Relaxed surfaces of CsLuO2 (I-42d)

Miller indices refer to the conventional cell with roughly a = 6.1 Å, c = 9.6 Å. A slab's termination, or an adsorbate's site, needn't be the most stable one. Unless it was free, the lattice is the bulk crystal's, which may come from another functional.

A (101) slab (6 Cs, 6 Lu and 12 O atoms), relaxed in r2SCAN with the first 8 atoms held:
24
Lattice="6.2958 0 0 -3.1479 5.5413 0 0 0 30.6285" pbc="T T F"
Lu 3.148 1.965 13.371
O 1.574 3.328 13.404
O 2.4 0.132 14.019
O 4.722 2.478 14.634
Lu 0 3.841 14.667
Cs 0 0.177 15.962
O 0.748 3.885 16.61
Cs 3.148 2.053 17.257
Lu 0.02 0.178 8.273
O 4.826 1.505 8.317
O 2.637 4.041 9.231
O 1.546 0.855 9.376
Lu 3.23 2.06 9.524
Cs -0.001 3.854 10.619
O 3.929 1.864 11.443
Cs -0.005 0.12 12.109
O -1.625 5.328 18.502
Lu -0.03 3.986 18.552
O -0.733 2.201 19.359
Lu 0.012 0.297 19.88
O 1.491 4.543 19.868
Cs 3 2.168 21.028
O 0.957 0.266 21.678
Cs -0.178 4.012 22.256
